Relaxed structures: P63/mmc Ti3AlC2(0001) on Pna21 MgGeN2(120)

8 cells of Ti3AlC2(0001) on 1 of MgGeN2(120), with [1-100] along [001]; the film is strained by +4.4% and −2.8% in the plane and −0.2% along its normal. The learned potential PET-MAD placed the film on the substrate, for up to three pairs of terminations. DFT then relaxed up to 6 Å on each side of the interface, with the rest of the substrate held and the rest of the film rigid, and the same atoms of each slab alone.

The interface (16 Al, 32 C, 28 Ge, 28 Mg, 56 N and 48 Ti atoms), relaxed in r2SCAN+rVV10:
208
Lattice="5.1618 0 0 0 12.8084 0 0 0 50.4" pbc="T T F"
N 3.223 1.055 7.015
N 3.092 10.445 7.146
N 3.241 4.369 7.283
Mg 5.071 7.437 7.295
Mg 5.068 10.626 7.307
N 3.063 7.394 7.373
Ge 4.86 1.055 7.495
Ge 4.957 4.236 7.556
N 0.503 2.646 8
Mg 2.528 2.618 8.043
Mg 2.565 12.187 7.968
N 0.685 5.694 8.051
Ge 2.56 5.854 8.148
Ge 2.58 9.039 8.116
N 0.513 12.406 8.195
N 0.696 8.996 8.295
N 3.267 9.093 9.882
N 3.054 5.723 9.961
Ge 5.103 9.121 9.991
Ge 5.112 12.299 10.02
N 3.267 12.445 10.03
Mg 5.151 2.635 10.115
N 3.054 2.651 10.149
Mg 5.153 5.912 10.085
N 0.497 10.719 10.802
N 0.694 0.916 10.928
Mg 2.577 7.513 10.943
Mg 2.591 10.707 10.94
Ge 2.553 1.043 10.98
Ge 2.544 4.25 10.975
N 0.496 7.658 11.02
N 0.685 4.263 11.119
N 3.262 4.405 12.672
N 3.069 1.012 12.782
Ge 5.122 4.404 12.816
Ge 5.122 7.6 12.807
Mg 0 10.746 12.833
Mg 0 1.152 12.854
N 3.262 7.728 12.873
N 3.069 10.743 12.99
N 0.488 6.005 13.629
N 0.681 9.021 13.746
Mg 2.58 2.789 13.766
N 0.488 2.928 13.837
Mg 2.58 6.003 13.786
Ge 2.541 9.149 13.813
Ge 2.541 12.345 13.803
N 0.681 12.344 13.947
N 3.262 12.506 15.499
Ge 5.122 2.893 15.633
N 3.069 9.113 15.608
Ge 5.122 12.505 15.643
N 3.262 3.02 15.7
Mg 0 6.039 15.66
Mg 0 9.253 15.68
N 3.069 6.036 15.816
N 0.488 1.298 16.455
Mg 2.58 1.296 16.612
N 0.681 4.314 16.572
Ge 2.541 4.441 16.639
Ge 2.541 7.638 16.629
Mg 2.58 10.89 16.592
N 0.488 11.029 16.663
N 0.681 7.637 16.773
N 3.262 7.799 18.325
N 3.069 4.406 18.435
Mg 0 1.331 18.486
Mg 0 4.546 18.506
Ge 5.122 7.798 18.469
Ge 5.122 10.994 18.459
N 3.262 11.121 18.526
N 3.069 1.329 18.643
N 0.488 9.399 19.282
Mg 2.58 6.182 19.418
Mg 2.58 9.397 19.439
N 0.681 12.415 19.399
Ge 2.541 2.93 19.455
N 0.488 6.322 19.49
Ge 2.541 12.543 19.465
N 0.681 2.929 19.599
N 3.265 3.089 21.148
Ge 5.122 3.092 21.305
Ge 5.112 6.282 21.291
N 3.255 6.402 21.334
Mg 5.151 9.429 21.32
N 3.064 12.515 21.253
Mg 5.16 12.652 21.343
N 3.055 9.418 21.441
N 0.479 4.688 22.121
Mg 2.577 1.49 22.24
N 0.66 7.705 22.235
Ge 2.534 11.02 22.233
Mg 2.573 4.692 22.265
Ge 2.519 7.818 22.26
N 0.488 1.62 22.353
N 0.684 11.036 22.444
N 3.274 11.166 23.909
N 3.05 7.795 24.032
Ge 5.112 1.575 24.154
N 3.261 1.713 24.183
Mg 5.156 4.734 24.184
Mg 5.129 7.925 24.219
Ge 5.112 11.168 24.153
N 3.057 4.739 24.272
Mg 2.525 9.556 24.941
Mg 2.554 12.749 24.94
N 0.448 12.781 24.997
N 0.655 2.98 25.131
Ge 2.579 3.155 25.181
Ge 2.536 6.357 25.155
N 0.622 6.317 25.305
N 0.388 9.754 25.263
Ti 0.818 3.1 27.218
Ti 0.828 6.335 27.235
Ti 0.838 9.538 27.204
Ti 0.837 12.709 27.203
Ti 3.41 1.5 27.311
Ti 3.408 4.716 27.31
Ti 3.396 7.922 27.343
Ti 3.408 11.104 27.343
C 1.676 1.503 28.276
C 4.258 3.11 28.318
C 1.683 4.703 28.282
C 4.257 6.318 28.335
C 1.688 7.92 28.322
C 4.271 9.519 28.343
C 1.674 11.126 28.304
C 4.273 12.713 28.314
Ti 5.122 1.509 29.601
Ti 2.534 3.106 29.618
Ti 5.117 4.711 29.603
Ti 2.535 6.312 29.626
Ti 5.123 7.919 29.612
Ti 2.535 9.518 29.634
Ti 5.128 11.118 29.61
Ti 2.536 12.719 29.627
C 3.396 1.51 30.899
C 0.814 3.111 30.888
C 3.396 4.712 30.901
C 0.815 6.312 30.892
C 3.397 7.914 30.905
C 0.818 9.516 30.897
C 3.397 11.118 30.901
C 0.817 12.72 30.893
Ti 1.659 1.51 31.962
Ti 4.24 3.111 31.962
Ti 1.659 4.712 31.962
Ti 4.24 6.313 31.962
Ti 1.659 7.914 31.962
Ti 4.24 9.515 31.962
Ti 1.659 11.116 31.962
Ti 4.24 12.717 31.962
Al 5.086 1.51 34.244
Al 2.505 3.111 34.244
Al 5.086 4.712 34.244
Al 2.505 6.313 34.244
Al 5.086 7.914 34.244
Al 2.505 9.515 34.244
Al 5.086 11.116 34.244
Al 2.505 12.717 34.244
Ti 1.657 1.511 36.527
Ti 4.237 3.112 36.527
Ti 1.657 4.713 36.527
Ti 4.237 6.314 36.527
Ti 1.657 7.915 36.527
Ti 4.237 9.516 36.527
Ti 1.657 11.117 36.527
Ti 4.237 12.718 36.527
C 3.392 1.511 37.595
C 0.811 3.112 37.595
C 3.392 4.713 37.595
C 0.811 6.314 37.595
C 3.392 7.915 37.595
C 0.811 9.517 37.595
C 3.392 11.118 37.595
C 0.811 12.719 37.595
Ti 5.118 1.511 38.881
Ti 2.537 3.112 38.881
Ti 5.118 4.713 38.881
Ti 2.537 6.314 38.881
Ti 5.118 7.915 38.881
Ti 2.537 9.516 38.881
Ti 5.118 11.117 38.881
Ti 2.537 12.718 38.881
C 1.678 1.51 40.165
C 4.259 3.111 40.165
C 1.678 4.712 40.165
C 4.259 6.313 40.165
C 1.678 7.914 40.165
C 4.259 9.515 40.165
C 1.678 11.116 40.165
C 4.259 12.717 40.165
Ti 3.412 1.51 41.239
Ti 0.832 3.111 41.239
Ti 3.412 4.712 41.239
Ti 0.832 6.313 41.239
Ti 3.412 7.914 41.239
Ti 0.832 9.515 41.239
Ti 3.412 11.116 41.239
Ti 0.832 12.717 41.239
Al 0.011 1.513 43.474
Al 2.592 3.114 43.474
Al 0.011 4.715 43.474
Al 2.592 6.316 43.474
Al 0.011 7.917 43.474
Al 2.592 9.518 43.474
Al 0.011 11.119 43.474
Al 2.592 12.72 43.474

The slab of Pna21 MgGeN2(120) alone (28 Ge, 28 Mg and 56 N atoms), relaxed in r2SCAN+rVV10:
112
Lattice="5.1618 0 0 0 12.8084 0 0 0 32" pbc="T T F"
N 3.223 1.055 6.878
N 3.092 10.445 7.01
N 3.241 4.369 7.146
N 3.063 7.394 7.237
Mg 5.071 7.437 7.158
Mg 5.068 10.626 7.17
Ge 4.86 1.055 7.358
Ge 4.957 4.236 7.42
Mg 2.565 12.187 7.831
N 0.503 2.646 7.863
Mg 2.528 2.618 7.907
N 0.685 5.694 7.914
Ge 2.56 5.854 8.011
Ge 2.58 9.039 7.979
N 0.513 12.406 8.058
N 0.696 8.996 8.158
N 3.267 9.093 9.745
N 3.054 5.723 9.824
Mg 5.153 5.912 9.948
Ge 5.103 9.121 9.854
Ge 5.112 12.299 9.883
N 3.267 12.445 9.893
Mg 5.151 2.635 9.978
N 3.054 2.651 10.012
N 0.497 10.719 10.665
N 0.694 0.916 10.791
Ge 2.553 1.043 10.843
Ge 2.544 4.25 10.838
Mg 2.577 7.513 10.806
Mg 2.591 10.707 10.803
N 0.496 7.658 10.883
N 0.685 4.263 10.982
N 3.262 4.405 12.536
N 3.069 1.012 12.645
Mg 0 1.152 12.717
Ge 5.122 4.404 12.68
Ge 5.122 7.6 12.67
N 3.262 7.728 12.736
Mg 0 10.746 12.696
N 3.069 10.743 12.853
N 0.488 6.005 13.492
Mg 2.58 2.789 13.629
Mg 2.58 6.003 13.649
N 0.681 9.021 13.609
N 0.488 2.928 13.7
Ge 2.541 9.149 13.676
Ge 2.541 12.345 13.666
N 0.681 12.344 13.81
N 3.262 12.506 15.362
Ge 5.122 2.893 15.496
Mg 0 6.039 15.523
N 3.069 9.113 15.472
Mg 0 9.253 15.543
Ge 5.122 12.505 15.506
N 3.262 3.02 15.563
N 3.069 6.036 15.68
N 0.488 1.298 16.319
N 0.681 4.314 16.435
Mg 2.58 1.296 16.476
Ge 2.541 4.441 16.502
Ge 2.541 7.638 16.492
Mg 2.58 10.89 16.455
N 0.488 11.029 16.526
N 0.681 7.637 16.636
N 3.262 7.799 18.188
Mg 0 1.331 18.349
N 3.069 4.406 18.298
Ge 5.122 7.798 18.332
Ge 5.122 10.994 18.322
Mg 0 4.546 18.369
N 3.262 11.121 18.389
N 3.069 1.329 18.506
N 0.488 9.399 19.145
Ge 2.541 2.93 19.319
Mg 2.58 6.182 19.281
Mg 2.58 9.397 19.302
N 0.681 12.415 19.262
Ge 2.541 12.543 19.328
N 0.488 6.322 19.353
N 0.681 2.929 19.462
N 3.261 3.073 21.019
N 3.077 12.49 21.117
Ge 5.125 3.086 21.166
Ge 5.132 6.294 21.162
N 3.269 6.421 21.21
Mg 0.006 9.438 21.2
Mg 5.156 12.632 21.194
N 3.077 9.428 21.332
N 0.474 4.686 21.991
Mg 2.566 4.699 22.033
Mg 2.569 1.427 22.061
N 0.682 7.703 22.108
Ge 2.53 7.85 22.123
Ge 2.52 11.024 22.15
N 0.473 1.61 22.174
N 0.681 11.052 22.251
N 3.277 11.149 23.845
N 3.1 7.751 23.941
Ge 5.146 1.485 23.996
Ge 0.004 11.107 24.028
N 3.268 1.643 24.083
N 3.09 4.695 24.133
Mg 5.118 4.727 24.1
Mg 5.153 7.963 24.177
Ge 2.382 3.105 24.598
Ge 2.288 6.288 24.657
N 0.66 2.975 24.849
Mg 2.497 12.709 24.847
N 0.495 12.752 24.765
Mg 2.5 9.526 24.854
N 0.522 9.703 24.991
N 0.645 6.29 25.128

The strained slab of P63/mmc Ti3AlC2(0001) alone (16 Al, 32 C and 48 Ti atoms), relaxed in r2SCAN+rVV10:
96
Lattice="5.1618 0 0 0 12.8084 0 0 0 30.24" pbc="T T F"
Ti 3.348 1.507 7.025
Ti 0.767 3.108 7.024
Ti 3.348 4.708 7.024
Ti 0.767 6.309 7.025
Ti 3.348 7.91 7.026
Ti 0.767 9.511 7.027
Ti 3.349 11.113 7.027
Ti 0.768 12.715 7.026
C 1.605 1.508 8.031
C 4.187 3.108 8.031
C 1.606 4.708 8.031
C 4.186 6.309 8.03
C 1.605 7.91 8.03
C 4.186 9.511 8.03
C 1.605 11.113 8.03
C 4.186 12.715 8.03
Ti 5.047 1.506 9.363
Ti 2.466 3.108 9.363
Ti 5.047 4.709 9.363
Ti 2.466 6.31 9.363
Ti 5.047 7.911 9.362
Ti 2.466 9.512 9.362
Ti 5.047 11.113 9.362
Ti 2.466 12.714 9.362
C 3.323 1.507 10.637
C 0.742 3.108 10.637
C 3.323 4.709 10.637
C 0.742 6.31 10.637
C 3.323 7.911 10.637
C 0.742 9.512 10.637
C 3.323 11.113 10.637
C 0.742 12.714 10.637
Ti 1.586 1.507 11.701
Ti 4.167 3.108 11.701
Ti 1.586 4.709 11.701
Ti 4.167 6.31 11.701
Ti 1.586 7.911 11.701
Ti 4.167 9.512 11.701
Ti 1.586 11.113 11.701
Ti 4.167 12.714 11.701
Al 5.013 1.507 13.983
Al 2.432 3.108 13.983
Al 5.013 4.709 13.983
Al 2.432 6.31 13.983
Al 5.013 7.911 13.983
Al 2.432 9.512 13.983
Al 5.013 11.113 13.983
Al 2.432 12.714 13.983
Ti 1.584 1.507 16.266
Ti 4.164 3.108 16.266
Ti 1.584 4.709 16.266
Ti 4.164 6.31 16.266
Ti 1.584 7.911 16.266
Ti 4.164 9.512 16.266
Ti 1.584 11.114 16.266
Ti 4.164 12.715 16.266
C 3.319 1.508 17.334
C 0.738 3.109 17.334
C 3.319 4.71 17.334
C 0.738 6.311 17.334
C 3.319 7.912 17.334
C 0.738 9.513 17.334
C 3.319 11.114 17.334
C 0.738 12.715 17.334
Ti 5.045 1.507 18.62
Ti 2.464 3.108 18.62
Ti 5.045 4.709 18.62
Ti 2.464 6.31 18.62
Ti 5.045 7.911 18.62
Ti 2.464 9.512 18.62
Ti 5.045 11.113 18.62
Ti 2.464 12.714 18.62
C 1.605 1.506 19.904
C 4.186 3.107 19.904
C 1.605 4.708 19.904
C 4.186 6.31 19.904
C 1.605 7.911 19.904
C 4.186 9.512 19.904
C 1.605 11.113 19.904
C 4.186 12.714 19.904
Ti 3.339 1.506 20.978
Ti 0.758 3.107 20.978
Ti 3.339 4.708 20.978
Ti 0.758 6.309 20.978
Ti 3.339 7.91 20.978
Ti 0.758 9.511 20.978
Ti 3.339 11.112 20.978
Ti 0.758 12.713 20.978
Al 5.1 1.509 23.213
Al 2.519 3.111 23.213
Al 5.1 4.712 23.213
Al 2.519 6.313 23.213
Al 5.1 7.914 23.213
Al 2.519 9.515 23.213
Al 5.1 11.116 23.213
Al 2.519 12.717 23.213

The interface (16 Al, 32 C, 28 Ge, 28 Mg, 56 N and 48 Ti atoms), relaxed in r2SCAN+rVV10:
208
Lattice="5.1618 0 0 0 12.8084 0 0 0 50.4" pbc="T T F"
N 3.223 1.055 7.012
N 3.092 10.445 7.144
N 3.241 4.369 7.281
Mg 5.071 7.437 7.293
Mg 5.068 10.626 7.305
N 3.063 7.394 7.371
Ge 4.86 1.055 7.492
Ge 4.957 4.236 7.554
N 0.503 2.646 7.998
Mg 2.528 2.618 8.041
N 0.685 5.694 8.048
Mg 2.565 12.187 7.966
Ge 2.56 5.854 8.145
Ge 2.58 9.039 8.113
N 0.513 12.406 8.193
N 0.696 8.996 8.293
N 3.267 9.093 9.88
N 3.054 5.723 9.959
Ge 5.103 9.121 9.989
Ge 5.112 12.299 10.017
N 3.267 12.445 10.028
Mg 5.151 2.635 10.113
N 3.054 2.651 10.147
Mg 5.153 5.912 10.082
N 0.497 10.719 10.799
N 0.694 0.916 10.926
Mg 2.577 7.513 10.941
Mg 2.591 10.707 10.938
Ge 2.553 1.043 10.978
Ge 2.544 4.25 10.973
N 0.496 7.658 11.018
N 0.685 4.263 11.117
N 3.262 4.405 12.67
N 3.069 1.012 12.78
Ge 5.122 4.404 12.814
Ge 5.122 7.6 12.805
Mg 0 10.746 12.831
Mg 0 1.152 12.851
N 3.262 7.728 12.871
N 3.069 10.743 12.988
N 0.488 6.005 13.627
N 0.681 9.021 13.744
Mg 2.58 2.789 13.764
N 0.488 2.928 13.835
Mg 2.58 6.003 13.784
Ge 2.541 9.149 13.81
Ge 2.541 12.345 13.801
N 0.681 12.344 13.945
N 3.262 12.506 15.497
Ge 5.122 2.893 15.631
N 3.069 9.113 15.606
Ge 5.122 12.505 15.64
N 3.262 3.02 15.697
Mg 0 6.039 15.657
Mg 0 9.253 15.678
N 3.069 6.036 15.814
N 0.488 1.298 16.453
Mg 2.58 1.296 16.61
N 0.681 4.314 16.57
Ge 2.541 4.441 16.637
Ge 2.541 7.638 16.627
Mg 2.58 10.89 16.59
N 0.488 11.029 16.661
N 0.681 7.637 16.771
N 3.262 7.799 18.323
N 3.069 4.406 18.432
Mg 0 1.331 18.484
Mg 0 4.546 18.504
Ge 5.122 7.798 18.467
Ge 5.122 10.994 18.457
N 3.262 11.121 18.524
N 3.069 1.329 18.64
N 0.488 9.399 19.28
Mg 2.58 6.182 19.416
Mg 2.58 9.397 19.436
N 0.681 12.415 19.396
Ge 2.541 2.93 19.453
N 0.488 6.322 19.488
Ge 2.541 12.543 19.463
N 0.681 2.929 19.597
N 3.269 3.089 21.146
Ge 5.124 3.1 21.307
Ge 5.118 6.295 21.281
N 3.265 6.434 21.312
Mg 5.159 9.445 21.318
N 3.065 12.531 21.263
Mg 0.005 12.664 21.349
N 3.062 9.454 21.428
N 0.485 4.694 22.109
Mg 2.574 4.721 22.209
N 0.675 7.714 22.217
Ge 2.531 7.853 22.236
Mg 2.591 1.506 22.261
Ge 2.547 11.034 22.253
N 0.495 1.634 22.394
N 0.692 11.056 22.457
N 3.284 11.175 23.942
N 3.08 7.851 23.987
Ge 5.129 1.587 24.194
N 3.274 1.758 24.225
Mg 0.02 4.74 24.179
N 3.076 4.798 24.175
Mg 5.161 7.894 24.204
Ge 5.13 11.122 24.16
Mg 2.569 9.543 25.035
N 0.48 12.756 25.037
Mg 2.593 12.766 24.989
Ge 2.575 6.404 25.076
N 0.708 2.978 25.199
Ge 2.626 3.269 25.164
N 0.477 9.678 25.182
N 0.715 6.297 25.28
Al 0.245 9.576 27.046
Al 0.308 12.682 27.016
Al 0.414 2.963 27.124
Al 0.476 6.195 27.115
Al 3.17 7.458 27.319
Al 3.112 4.361 27.4
Al 3.059 11.212 27.391
Al 3.065 1.337 27.459
Ti 4.842 4.546 29.436
Ti 4.854 7.764 29.415
Ti 2.252 9.364 29.397
Ti 4.841 11 29.438
Ti 4.83 1.357 29.455
Ti 2.222 2.931 29.538
Ti 2.238 6.126 29.491
Ti 2.217 12.575 29.536
C 3.978 2.952 30.543
C 3.986 6.16 30.513
C 1.409 7.765 30.509
C 3.985 9.369 30.482
C 1.401 10.946 30.535
C 1.376 1.353 30.579
C 1.388 4.548 30.554
C 3.974 12.565 30.554
Ti 3.122 1.351 31.84
Ti 0.529 2.957 31.834
Ti 3.123 4.556 31.825
Ti 0.538 6.162 31.817
Ti 3.127 7.764 31.8
Ti 0.54 9.359 31.799
Ti 3.124 10.95 31.814
Ti 0.53 12.56 31.836
C 4.841 1.354 33.11
C 2.26 2.955 33.11
C 4.841 4.556 33.11
C 2.26 6.157 33.11
C 4.841 7.758 33.11
C 2.26 9.359 33.11
C 4.841 10.96 33.11
C 2.26 12.561 33.11
Ti 1.413 1.353 34.178
Ti 3.994 2.954 34.178
Ti 1.413 4.555 34.178
Ti 3.994 6.156 34.178
Ti 1.413 7.757 34.178
Ti 3.994 9.358 34.178
Ti 1.413 10.96 34.178
Ti 3.994 12.561 34.178
Al 3.143 1.355 36.46
Al 0.562 2.956 36.46
Al 3.143 4.557 36.46
Al 0.562 6.158 36.46
Al 3.143 7.759 36.46
Al 0.562 9.36 36.46
Al 3.143 10.961 36.46
Al 0.562 12.562 36.46
Ti 1.414 1.353 38.742
Ti 3.995 2.954 38.742
Ti 1.414 4.556 38.742
Ti 3.995 6.157 38.742
Ti 1.414 7.758 38.742
Ti 3.995 9.359 38.742
Ti 1.414 10.96 38.742
Ti 3.995 12.561 38.742
C 4.839 1.354 39.806
C 2.258 2.955 39.806
C 4.839 4.556 39.806
C 2.258 6.157 39.806
C 4.839 7.758 39.806
C 2.258 9.359 39.806
C 4.839 10.96 39.806
C 2.258 12.562 39.806
Ti 3.115 1.353 41.079
Ti 0.534 2.954 41.079
Ti 3.115 4.555 41.079
Ti 0.534 6.156 41.079
Ti 3.115 7.757 41.079
Ti 0.534 9.358 41.079
Ti 3.115 10.959 41.079
Ti 0.534 12.56 41.079
C 1.389 1.354 42.404
C 3.97 2.955 42.404
C 1.389 4.556 42.404
C 3.97 6.157 42.404
C 1.389 7.758 42.404
C 3.97 9.359 42.404
C 1.389 10.96 42.404
C 3.97 12.561 42.404
Ti 4.807 1.352 43.414
Ti 2.226 2.954 43.414
Ti 4.807 4.554 43.414
Ti 2.226 6.156 43.414
Ti 4.807 7.757 43.414
Ti 2.226 9.358 43.414
Ti 4.807 10.959 43.414
Ti 2.226 12.56 43.414

The strained slab of P63/mmc Ti3AlC2(0001) alone (16 Al, 32 C and 48 Ti atoms), relaxed in r2SCAN+rVV10:
96
Lattice="5.1618 0 0 0 12.8084 0 0 0 30.24" pbc="T T F"
Al 3.062 1.377 7.029
Al 0.481 2.979 7.029
Al 3.062 4.58 7.029
Al 0.481 6.181 7.029
Al 3.062 7.782 7.029
Al 0.481 9.383 7.029
Al 3.062 10.984 7.029
Al 0.481 12.585 7.029
Ti 4.821 1.376 9.264
Ti 2.24 2.977 9.264
Ti 4.821 4.578 9.264
Ti 2.24 6.179 9.264
Ti 4.821 7.78 9.264
Ti 2.24 9.381 9.264
Ti 4.821 10.982 9.264
Ti 2.24 12.583 9.264
C 1.394 1.375 10.337
C 3.975 2.976 10.337
C 1.394 4.577 10.337
C 3.975 6.178 10.337
C 1.394 7.779 10.337
C 3.975 9.38 10.337
C 1.394 10.981 10.337
C 3.975 12.582 10.337
Ti 3.116 1.376 11.621
Ti 0.535 2.977 11.621
Ti 3.116 4.578 11.621
Ti 0.535 6.179 11.621
Ti 3.116 7.78 11.621
Ti 0.535 9.381 11.621
Ti 3.116 10.982 11.621
Ti 0.535 12.583 11.621
C 4.84 1.375 12.908
C 2.26 2.976 12.908
C 4.84 4.577 12.908
C 2.26 6.178 12.908
C 4.84 7.779 12.908
C 2.26 9.38 12.908
C 4.84 10.982 12.908
C 2.26 12.583 12.908
Ti 1.413 1.375 13.976
Ti 3.994 2.976 13.976
Ti 1.413 4.577 13.976
Ti 3.994 6.178 13.976
Ti 1.413 7.779 13.976
Ti 3.994 9.38 13.976
Ti 1.413 10.981 13.976
Ti 3.994 12.582 13.976
Al 3.143 1.376 16.258
Al 0.562 2.977 16.258
Al 3.143 4.578 16.258
Al 0.562 6.179 16.258
Al 3.143 7.78 16.258
Al 0.562 9.381 16.258
Al 3.143 10.982 16.258
Al 0.562 12.583 16.258
Ti 1.414 1.375 18.54
Ti 3.994 2.976 18.54
Ti 1.414 4.577 18.54
Ti 3.994 6.178 18.54
Ti 1.414 7.779 18.54
Ti 3.994 9.38 18.54
Ti 1.414 10.981 18.54
Ti 3.994 12.582 18.54
C 4.838 1.376 19.603
C 2.258 2.977 19.603
C 4.838 4.578 19.603
C 2.258 6.179 19.603
C 4.838 7.78 19.603
C 2.258 9.381 19.603
C 4.838 10.982 19.603
C 2.258 12.583 19.603
Ti 3.115 1.375 20.877
Ti 0.534 2.976 20.877
Ti 3.115 4.577 20.877
Ti 0.534 6.178 20.877
Ti 3.115 7.779 20.877
Ti 0.534 9.38 20.877
Ti 3.115 10.981 20.877
Ti 0.534 12.582 20.877
C 1.389 1.375 22.202
C 3.969 2.976 22.202
C 1.389 4.577 22.202
C 3.969 6.178 22.202
C 1.389 7.78 22.202
C 3.969 9.381 22.202
C 1.389 10.982 22.202
C 3.969 12.583 22.202
Ti 4.807 1.374 23.211
Ti 2.226 2.975 23.211
Ti 4.807 4.576 23.211
Ti 2.226 6.177 23.211
Ti 4.807 7.778 23.211
Ti 2.226 9.379 23.211
Ti 4.807 10.98 23.211
Ti 2.226 12.581 23.211
